Relaxed surfaces of Mo4N3 (Imm2)

Miller indices refer to the conventional cell with roughly a = 2.9 Å, b = 7.1 Å, c = 7.5 Å. A slab's termination, or an adsorbate's site, needn't be the most stable one. Unless it was free, the lattice is the bulk crystal's, which may come from another functional.

A (011) slab (24 Mo and 18 N atoms), relaxed in r2SCAN with the first 18 atoms held:
42
Lattice="2.855 0 0 0 10.3211 0 0 0 30.0391" pbc="T T F"
N 0 4.8 12.443
N 1.427 9.96 12.443
N 1.427 2.38 13.082
N 0 7.54 13.082
Mo 0 0.786 13.567
Mo 1.427 5.947 13.567
Mo 0 3.538 14.18
Mo 1.427 8.699 14.18
N 0 1.872 15.534
N 1.427 7.032 15.534
Mo 1.427 0.277 15.979
Mo 0 5.437 15.979
Mo 1.427 3.056 16.618
Mo 0 8.216 16.618
N 1.427 5.079 17.596
N 0 10.239 17.596
N 0 2.659 18.235
N 1.427 7.819 18.235
N 0 9.857 7.533
N 0 2.19 8.065
N 1.427 7.136 8.051
Mo 1.427 0.643 8.384
Mo 0 5.788 8.556
Mo 0 8.477 8.857
Mo 1.427 3.299 8.962
N 1.427 1.608 10.355
N 0 6.697 10.401
Mo 0 10.284 10.83
Mo 1.427 5.156 10.891
Mo 0 2.761 11.449
Mo 1.427 7.951 11.442
Mo 1.427 1.062 18.707
Mo 0 6.227 18.731
Mo 1.427 3.835 19.345
Mo 0 8.986 19.329
N 0 7.346 20.706
N 1.427 2.036 20.754
Mo 0 0.52 21.023
Mo 1.427 5.834 21.185
Mo 0 3.367 21.528
Mo 1.427 8.618 21.634
N 0 5.046 22.368

A (011) slab (12 Mo and 9 N atoms), relaxed in r2SCAN with the first 7 atoms held:
21
Lattice="2.855 0 0 1.4275 5.1606 0 0 0 29.0615" pbc="T T F"
N 2.855 4.8 12.443
N 1.427 2.38 13.082
Mo 2.855 0.786 13.567
Mo 2.855 3.538 14.18
N 2.855 1.872 15.534
Mo 1.427 0.277 15.979
Mo 1.427 3.056 16.618
N 1.427 4.709 7.564
N 2.855 2.138 8.082
Mo 1.427 0.659 8.397
Mo 1.428 3.334 8.914
N 1.427 1.572 10.396
Mo 1.428 5.147 10.858
Mo 2.855 2.773 11.457
N 1.428 5.069 17.59
N 2.855 2.651 18.219
Mo 1.428 1.067 18.709
Mo 1.427 3.828 19.335
N 1.428 2.157 20.785
Mo 2.856 0.568 21.017
Mo 2.855 3.454 21.603

A (001) slab (16 Mo and 12 N atoms), relaxed in r2SCAN with the first 12 atoms held:
28
Lattice="2.855 0 0 0 7.0982 0 0 0 29.1" pbc="T T F"
N 0 2.129 11.888
N 0 4.97 11.888
Mo 0 0 12.167
Mo 1.427 2.102 13.494
Mo 1.427 4.996 13.494
N 0 3.549 14.317
Mo 0 0 14.783
N 1.427 1.42 15.634
N 1.427 5.678 15.634
Mo 1.427 3.549 15.913
Mo 0 1.447 17.24
Mo 0 5.651 17.24
Mo 0 0 7.52
N 1.427 1.518 8.13
N 1.427 5.58 8.13
Mo 1.427 3.549 8.437
Mo 0 1.43 9.731
Mo 0 5.668 9.731
N 1.427 0 10.59
Mo 1.427 3.549 11.02
N 1.427 0 18.118
Mo 1.427 3.549 18.507
N 0 2.118 19.341
N 0 4.98 19.341
Mo 0 0 19.737
Mo 1.427 2.219 20.899
Mo 1.427 4.879 20.899
N 0 3.549 21.707

A (110) slab (16 Mo and 12 N atoms), relaxed in r2SCAN with the first 11 atoms held:
28
Lattice="5.3544 0 0 0.1117 5.3532 0 0 0 24.645" pbc="T T F"
N 1.266 5.296 10.469
Mo 0.109 1.915 10.723
Mo 2.761 1.125 11.263
Mo 4.703 4.61 11.263
Mo 2.027 3.794 11.803
N 3.977 2.707 12.057
N 1.263 1.893 12.588
N 0.505 4.551 13.118
Mo 4.702 1.169 13.372
Mo 2 0.38 13.912
Mo 3.942 3.864 13.912
N 2.644 3.316 7.475
N 1.746 0.733 7.972
Mo 0.918 2.598 8.181
Mo 3.451 1.858 8.585
Mo 0.033 0.001 8.756
Mo 2.783 4.55 9.044
N 4.735 3.439 9.359
N 2.028 2.663 9.921
Mo 1.247 3.074 14.453
N 3.218 1.941 14.69
N 0.451 1.147 15.259
N 5.079 3.857 15.805
Mo 3.881 0.406 16.049
Mo 3.199 3.051 16.425
Mo 1.348 5.053 16.558
Mo 0.592 2.3 16.938
N 2.372 1.306 17.203

A (121) slab (20 Mo and 15 N atoms), relaxed in r2SCAN with the first 10 atoms held:
35
Lattice="5.3544 0 0 -0.8729 6.649 0 0 0 24.3098" pbc="T T F"
N 2.677 2.687 10.622
Mo 0.31 5.194 11.555
Mo 2.962 6.133 11.736
Mo 1.156 2.516 12.129
N 1.919 0.46 12.167
N 4.56 1.418 12.329
Mo 3.834 3.48 12.3
N 1.916 4.426 12.755
Mo 0.422 0.284 13.688
Mo 3.074 1.223 13.869
Mo 1.864 1.769 7.343
Mo 4.556 2.687 7.654
N 2.585 3.689 7.887
N -0.161 4.637 8.05
Mo 1.748 5.698 7.964
Mo 0.024 0.086 8.116
N 3.441 0.948 8.406
Mo 1.09 3.459 9.394
Mo 3.716 4.425 9.572
Mo 1.935 0.8 9.965
N 1.812 5.371 10.003
Mo 4.603 1.683 10.127
N 4.446 6.305 10.234
N 1.163 2.222 14.315
Mo 0.39 4.238 14.27
Mo 3.075 5.176 14.396
N 3.803 3.131 14.483
N 1.16 6.124 14.825
Mo -0.251 2.054 15.876
Mo 2.295 3.006 15.997
N 0.433 3.95 16.331
Mo -0.382 5.953 16.288
Mo 3.152 0.27 16.373
N 3.125 4.997 16.455
N 1.42 1.167 16.818
